Relaxed crystal structures

Ta3Bi (Pm-3n), relaxed in r2SCAN+rVV10:
{"group": "Pm-3n", "cell": {"a": 5.328}, "sites": [["Bi", "2a", 0, 0, 0], ["Ta", "6c", 0.25, 0, 0.5]]}

Nb3Bi (Pm-3n), relaxed in PBEsol:
{"group": "Pm-3n", "cell": {"a": 5.309}, "sites": [["Bi", "2a", 0, 0, 0], ["Nb", "6c", 0.25, 0, 0.5]]}

HfNb2Bi (P42/mmc), relaxed in r2SCAN+rVV10:
{"group": "P4_2/mmc", "cell": {"a": 5.39, "c": 5.5}, "sites": [["Hf", "2e", 0, 0, 0.25], ["Bi", "2c", 0, 0.5, 0], ["Nb", "4k", 0.2425, 0.5, 0.5]]}

Hf5IrBi2 (I4/mcm), relaxed in r2SCAN+rVV10:
{"group": "I4/mcm", "cell": {"a": 11.062, "c": 5.614}, "sites": [["Hf", "4b", 0, 0.5, 0.25], ["Hf", "16k", 0.0704, 0.2066, 0], ["Ir", "4a", 0, 0, 0.25], ["Bi", "8h", 0.1658, 0.6658, 0]]}

Hf4NbIrBi2 (I4/mcm), relaxed in r2SCAN+rVV10:
{"group": "I4/mcm", "cell": {"a": 11.016, "c": 5.526}, "sites": [["Nb", "4b", 0, 0.5, 0.25], ["Hf", "16k", 0.0715, 0.2075, 0], ["Ir", "4a", 0, 0, 0.25], ["Bi", "8h", 0.1637, 0.6637, 0]]}

Hf4NbPtBi2 (I4/mcm), relaxed in r2SCAN:
{"group": "I4/mcm", "cell": {"a": 11.064, "c": 5.497}, "sites": [["Nb", "4b", 0, 0.5, 0.25], ["Hf", "16k", 0.0733, 0.2125, 0], ["Pt", "4a", 0, 0, 0.25], ["Bi", "8h", 0.1634, 0.6634, 0]]}

Hf4NbRhBi2 (I4/mcm), relaxed in r2SCAN+rVV10:
{"group": "I4/mcm", "cell": {"a": 11.019, "c": 5.497}, "sites": [["Nb", "4b", 0, 0.5, 0.25], ["Hf", "16k", 0.0722, 0.2073, 0], ["Rh", "4a", 0, 0, 0.25], ["Bi", "8h", 0.1633, 0.6633, 0]]}

Hf4NbOsBi2 (I4/mcm), relaxed in r2SCAN:
{"group": "I4/mcm", "cell": {"a": 11.009, "c": 5.673}, "sites": [["Nb", "4b", 0, 0.5, 0.25], ["Hf", "16k", 0.0691, 0.2042, 0], ["Os", "4a", 0, 0, 0.25], ["Bi", "8h", 0.1635, 0.6635, 0]]}

Hf3Bi (I-4), relaxed in r2SCAN:
{"group": "I-4", "cell": {"a": 11.302, "c": 5.788}, "sites": [["Hf", "8g", 0.0827, 0.1037, 0.1942], ["Hf", "8g", 0.3506, 0.0215, 0.9759], ["Hf", "8g", 0.1879, 0.2136, 0.7694], ["Bi", "8g", 0.2891, 0.03, 0.4752]]}

Hf18Rh2Bi7 (P-62m), relaxed in r2SCAN:
{"group": "P-62m", "cell": {"a": 7.829, "c": 11.293}, "sites": [["Bi", "1a", 0, 0, 0], ["Rh", "2e", 0, 0, 0.35], ["Hf", "6i", 0.2451, 0, 0.191], ["Hf", "3g", 0.2519, 0, 0.5], ["Hf", "3f", 0.5997, 0, 0], ["Hf", "6i", 0.6006, 0, 0.3374], ["Bi", "4h", "1/3", "2/3", 0.1661], ["Bi", "2d", "1/3", "2/3", 0.5]]}

Hf3Bi (I-4), relaxed in r2SCAN+rVV10:
{"group": "I-4", "cell": {"a": 11.269, "c": 5.764}, "sites": [["Hf", "8g", 0.0823, 0.104, 0.1953], ["Hf", "8g", 0.3511, 0.0214, 0.975], ["Hf", "8g", 0.1882, 0.2136, 0.7694], ["Bi", "8g", 0.289, 0.03, 0.4742]]}

Hf3Bi (Pm-3n), relaxed in r2SCAN+rVV10:
{"group": "Pm-3n", "cell": {"a": 5.607}, "sites": [["Bi", "2a", 0, 0, 0], ["Hf", "6c", 0.25, 0, 0.5]]}

Hf3Bi (P42/n), relaxed in r2SCAN+rVV10:
{"group": "P4_2/n", "origin": 2, "cell": {"a": 11.225, "c": 5.785}, "sites": [["Hf", "8g", 0.1701, 0.6467, 0.7107], ["Hf", "8g", 0.0968, 0.2735, 0.5557], ["Hf", "8g", 0.0632, 0.5381, 0.2465], ["Bi", "8g", 0.0505, 0.2871, 0.0539]]}
